Relaxed structures: R3m GeTe(11-20) on Fmmm Cs2P3(100)

6 cells of GeTe(11-20) on 2 of Cs2P3(100), with [4-40-1] along [010]; the film is strained by −0.2% and −3.8% in the plane and +1.8% along its normal. The learned potential PET-MAD placed the film on the substrate, for up to three pairs of terminations. DFT then relaxed up to 6 Å on each side of the interface, with the rest of the substrate held and the rest of the film rigid, and the same atoms of each slab alone.

The interface (40 Cs, 66 Ge, 60 P and 66 Te atoms), relaxed in r2SCAN+rVV10:
232
Lattice="5.5315 8.3016 0 -12.4587 8.3016 0 0 0 60.48" pbc="T T F"
Cs -7.96 8.308 6.98
Cs 1.035 8.308 6.98
P -7.036 4.851 7.447
P 1.959 4.851 7.447
P -8.903 11.758 7.448
P 0.092 11.758 7.448
Cs 0.944 1.999 9.305
P -7.893 5.516 9.296
P 1.102 5.516 9.296
Cs -4.41 6.298 9.317
Cs -2.52 10.3 9.305
P -8.049 11.09 9.298
P 0.946 11.09 9.298
Cs -7.874 14.6 9.317
P -7.11 4.786 11.159
P 1.886 4.786 11.159
P -8.831 11.812 11.162
P 0.164 11.812 11.162
Cs -1.73 4.153 11.664
Cs -7.961 8.305 11.712
Cs 1.034 8.305 11.712
Cs -5.193 12.454 11.664
P -11.544 7.741 12.103
P -2.549 7.74 12.103
P -4.38 8.864 12.102
P 4.615 8.864 12.102
P -1.795 1.196 13.961
Cs 1.593 2.39 13.961
Cs -5.056 5.911 13.961
Cs 3.939 5.911 13.961
P -10.663 7.105 13.961
P -1.668 7.105 13.961
P -5.259 9.498 13.961
Cs -1.871 10.692 13.961
P -0.892 0.594 15.812
P -11.567 7.707 15.812
P -2.572 7.707 15.812
P -4.355 8.896 15.812
Cs -1.732 4.151 16.316
Cs -7.961 8.302 16.316
Cs 1.034 8.302 16.316
Cs -5.195 12.452 16.316
P -5.338 3.557 16.819
P -7.121 4.745 16.819
P 1.874 4.745 16.819
P -8.801 11.858 16.819
Cs 1.173 1.76 18.671
P -4.434 2.955 18.671
P -8.025 5.347 18.671
P 0.971 5.347 18.671
Cs -4.637 6.541 18.671
Cs 4.359 6.541 18.671
Cs -2.291 10.062 18.671
P -7.898 11.256 18.671
P -5.338 3.557 20.522
P -7.121 4.745 20.522
P 1.874 4.745 20.522
P -8.801 11.858 20.522
Cs -1.732 4.151 21.026
Cs -7.961 8.302 21.026
Cs 1.034 8.302 21.026
Cs -5.195 12.452 21.026
P -0.892 0.594 21.529
P -11.567 7.707 21.529
P -2.572 7.707 21.529
P -4.355 8.896 21.529
P -1.795 1.196 23.381
Cs 1.593 2.39 23.381
Cs -5.056 5.911 23.381
Cs 3.939 5.911 23.381
P -10.663 7.105 23.381
P -1.668 7.105 23.381
P -5.259 9.498 23.381
Cs -1.871 10.692 23.381
P -0.878 0.618 25.257
P -2.553 7.73 25.251
P -4.368 8.883 25.251
P -6.053 15.977 25.255
Cs -1.684 4.191 25.586
Cs 1.092 8.312 25.595
Cs -8.047 8.271 25.655
Cs -5.228 12.405 25.682
P 1.996 4.898 25.948
P -8.82 11.841 25.972
P -7.083 4.719 26.369
P 0.208 11.815 26.368
P 0.963 5.386 27.744
P -8.098 11.091 27.823
P -4.178 3.199 28.166
Cs -4.566 6.59 28.191
P -2.654 13.387 28.172
Cs -2.339 10.004 28.34
Cs -7.4 14.364 28.562
Cs -0.161 2.258 28.804
P 1.961 4.929 29.602
P -9.291 11.455 29.576
Cs 1.113 8.211 29.69
Cs -8.048 8.344 29.903
P -6.961 4.893 29.964
P 0.184 11.736 29.987
Ge -2.686 11.922 31.733
Ge -4.188 4.676 31.947
Te -5.243 7.325 32.074
Te -1.485 8.619 32.199
Te 2.706 10.17 32.253
Te -7.59 12.92 32.291
Te -3.896 14.265 32.254
Te 0.85 3.219 32.399
Ge -0.439 6.115 32.483
Ge 3.607 7.589 32.463
Ge -10.665 9.052 32.464
Ge -6.584 10.436 32.479
Te -0.642 12.197 33.676
Ge -7.442 6.766 34.013
Ge 0.364 9.588 33.986
Ge -3.609 8.151 34.154
Te -8.489 9.425 34.236
Ge -9.694 12.351 34.193
Ge -1.145 2.675 34.333
Te 1.71 6.693 34.262
Te -4.588 10.807 34.321
Ge -5.835 13.642 34.263
Te -2.18 5.282 34.402
Te -6.855 16.33 34.352
Te -1.417 8.774 36.438
Te 0.882 3.211 36.523
Ge -0.552 6.199 36.523
Te -5.362 7.316 36.48
Te 2.453 10.106 36.534
Ge -6.673 10.337 36.516
Te -7.68 12.862 36.531
Te -3.726 14.274 36.486
Ge -4.399 4.811 36.619
Ge 3.395 7.588 36.627
Ge -10.643 8.975 36.636
Ge -2.858 11.717 36.575
Ge -1.353 2.653 38.578
Ge 2.567 4.037 38.578
Te -2.272 5.279 38.579
Te 1.648 6.662 38.579
Ge -7.583 6.804 38.578
Ge -3.662 8.188 38.578
Te -8.502 9.429 38.579
Ge 0.258 9.571 38.578
Te -4.581 10.813 38.579
Te -0.661 12.196 38.579
Ge -5.971 13.722 38.578
Te -6.89 16.347 38.579
Te 0.843 3.203 40.704
Ge -4.468 4.729 40.703
Ge -0.548 6.112 40.703
Te -5.387 7.354 40.704
Ge 3.373 7.496 40.703
Te -1.467 8.738 40.704
Ge -10.697 8.879 40.703
Te 2.454 10.121 40.704
Ge -6.777 10.263 40.703
Ge -2.857 11.646 40.703
Te -7.696 12.888 40.704
Te -3.776 14.272 40.704
Ge -1.353 2.653 42.828
Ge 2.567 4.037 42.828
Te -2.272 5.279 42.829
Te 1.648 6.662 42.829
Ge -7.583 6.804 42.828
Ge -3.662 8.188 42.828
Te -8.502 9.429 42.829
Ge 0.258 9.571 42.828
Te -4.581 10.813 42.829
Te -0.661 12.196 42.829
Ge -5.971 13.722 42.828
Te -6.89 16.347 42.829
Te 0.843 3.203 44.954
Ge -4.468 4.729 44.954
Ge -0.548 6.112 44.954
Te -5.387 7.354 44.954
Ge 3.373 7.496 44.954
Te -1.467 8.738 44.954
Ge -10.697 8.879 44.954
Te 2.454 10.121 44.954
Ge -6.777 10.263 44.954
Ge -2.857 11.646 44.954
Te -7.696 12.888 44.954
Te -3.776 14.272 44.954
Ge -1.353 2.653 47.079
Ge 2.567 4.037 47.079
Te -2.272 5.279 47.079
Te 1.648 6.662 47.079
Ge -7.583 6.804 47.079
Ge -3.662 8.188 47.079
Te -8.502 9.429 47.079
Ge 0.258 9.571 47.079
Te -4.581 10.813 47.079
Te -0.661 12.196 47.079
Ge -5.971 13.722 47.079
Te -6.89 16.347 47.079
Te 0.852 3.22 49.143
Ge -4.461 4.818 49.071
Ge -0.541 6.202 49.071
Te -5.377 7.37 49.143
Ge 3.379 7.585 49.071
Te -1.457 8.754 49.143
Ge -10.691 8.969 49.071
Te 2.464 10.138 49.143
Ge -6.77 10.353 49.071
Ge -2.85 11.736 49.071
Te -7.686 12.905 49.143
Te -3.766 14.288 49.143
Te -2.232 5.285 51.379
Te 1.688 6.668 51.379
Te -8.461 9.435 51.379
Te -4.541 10.819 51.379
Te -0.621 12.203 51.379
Te -6.85 16.354 51.379
Ge -1.187 2.64 51.591
Ge -7.416 6.79 51.591
Ge -3.496 8.174 51.591
Ge 0.424 9.558 51.591
Ge -9.725 12.325 51.591
Ge -5.805 13.709 51.591
Ge -4.324 4.823 53.235
Ge -0.404 6.207 53.235
Ge 3.517 7.59 53.235
Ge -10.553 8.974 53.235
Ge -6.633 10.358 53.235
Ge -2.713 11.741 53.235
Te 0.898 3.192 53.498
Te -5.332 7.343 53.498
Te -1.411 8.727 53.498
Te 2.509 10.11 53.498
Te -7.641 12.877 53.498
Te -3.72 14.261 53.498

The strained slab of R3m GeTe(11-20) alone (66 Ge and 66 Te atoms), relaxed in r2SCAN+rVV10:
132
Lattice="5.5315 8.3016 0 -12.4587 8.3016 0 0 0 34.56" pbc="T T F"
Te 0.946 3.189 6.648
Te -5.283 7.339 6.649
Te -1.363 8.724 6.648
Te 2.558 10.107 6.649
Te -7.592 12.874 6.649
Te -3.672 14.258 6.648
Ge -4.295 4.841 6.888
Ge -0.375 6.225 6.888
Ge 3.546 7.608 6.888
Ge -10.525 8.992 6.888
Ge -6.604 10.375 6.888
Ge -2.684 11.759 6.888
Ge -1.143 2.626 8.546
Ge -7.373 6.777 8.546
Ge -3.452 8.16 8.546
Ge 0.468 9.544 8.546
Ge -9.682 12.311 8.546
Ge -5.761 13.695 8.546
Te -2.2 5.281 8.74
Te 1.721 6.664 8.74
Te -8.429 9.432 8.74
Te -4.509 10.815 8.74
Te -0.588 12.199 8.74
Te -6.818 16.349 8.74
Te 0.896 3.205 10.945
Te -5.333 7.355 10.945
Te -1.413 8.739 10.945
Te 2.508 10.122 10.945
Te -7.642 12.89 10.945
Te -3.722 14.274 10.945
Ge -4.429 4.829 11.051
Ge -0.509 6.213 11.051
Ge 3.412 7.596 11.051
Ge -10.659 8.98 11.051
Ge -6.738 10.363 11.051
Ge -2.818 11.747 11.051
Ge -1.328 2.652 13.029
Ge 2.592 4.036 13.029
Te -2.247 5.278 13.029
Te 1.673 6.661 13.029
Ge -7.558 6.803 13.029
Ge -3.637 8.187 13.029
Te -8.476 9.429 13.029
Ge 0.283 9.57 13.029
Te -4.556 10.812 13.029
Te -0.636 12.196 13.029
Ge -5.946 13.721 13.029
Te -6.865 16.347 13.029
Te 0.868 3.202 15.155
Ge -4.443 4.728 15.154
Ge -0.523 6.111 15.154
Te -5.362 7.353 15.155
Ge 3.398 7.495 15.154
Te -1.441 8.737 15.155
Ge -10.672 8.879 15.154
Te 2.479 10.12 15.155
Ge -6.752 10.262 15.154
Ge -2.832 11.646 15.154
Te -7.671 12.888 15.155
Te -3.751 14.271 15.155
Ge -1.328 2.652 17.279
Ge 2.592 4.036 17.279
Te -2.247 5.278 17.28
Te 1.673 6.661 17.28
Ge -7.558 6.803 17.279
Ge -3.637 8.187 17.279
Te -8.476 9.429 17.28
Ge 0.283 9.57 17.279
Te -4.556 10.812 17.28
Te -0.636 12.196 17.28
Ge -5.946 13.721 17.279
Te -6.865 16.347 17.28
Te 0.868 3.202 19.405
Ge -4.443 4.728 19.404
Ge -0.523 6.111 19.404
Te -5.362 7.353 19.405
Ge 3.398 7.495 19.404
Te -1.441 8.737 19.405
Ge -10.672 8.879 19.404
Te 2.479 10.12 19.405
Ge -6.752 10.262 19.404
Ge -2.832 11.646 19.404
Te -7.671 12.888 19.405
Te -3.751 14.271 19.405
Ge -1.328 2.652 21.529
Ge 2.592 4.036 21.529
Te -2.247 5.278 21.53
Te 1.673 6.661 21.53
Ge -7.558 6.803 21.529
Ge -3.637 8.187 21.529
Te -8.476 9.429 21.53
Ge 0.283 9.57 21.529
Te -4.556 10.812 21.53
Te -0.636 12.196 21.53
Ge -5.946 13.721 21.529
Te -6.865 16.347 21.53
Ge -4.436 4.818 23.522
Ge -0.516 6.201 23.522
Ge 3.405 7.585 23.522
Ge -10.665 8.968 23.522
Ge -6.745 10.352 23.522
Ge -2.825 11.736 23.522
Te 0.878 3.219 23.594
Te -5.352 7.37 23.594
Te -1.432 8.753 23.594
Te 2.489 10.137 23.594
Te -7.661 12.904 23.594
Te -3.741 14.288 23.594
Te -2.207 5.284 25.83
Te 1.713 6.668 25.83
Te -8.436 9.435 25.83
Te -4.516 10.818 25.83
Te -0.596 12.202 25.83
Te -6.825 16.353 25.83
Ge -1.162 2.639 26.042
Ge -7.391 6.79 26.042
Ge -3.471 8.173 26.042
Ge 0.45 9.557 26.042
Ge -9.7 12.324 26.042
Ge -5.78 13.708 26.042
Ge -4.299 4.823 27.686
Ge -0.378 6.206 27.686
Ge 3.542 7.59 27.686
Ge -10.528 8.973 27.686
Ge -6.608 10.357 27.686
Ge -2.688 11.741 27.686
Te 0.923 3.192 27.949
Te -5.306 7.342 27.949
Te -1.386 8.726 27.949
Te 2.534 10.11 27.949
Te -7.615 12.877 27.949
Te -3.695 14.26 27.949
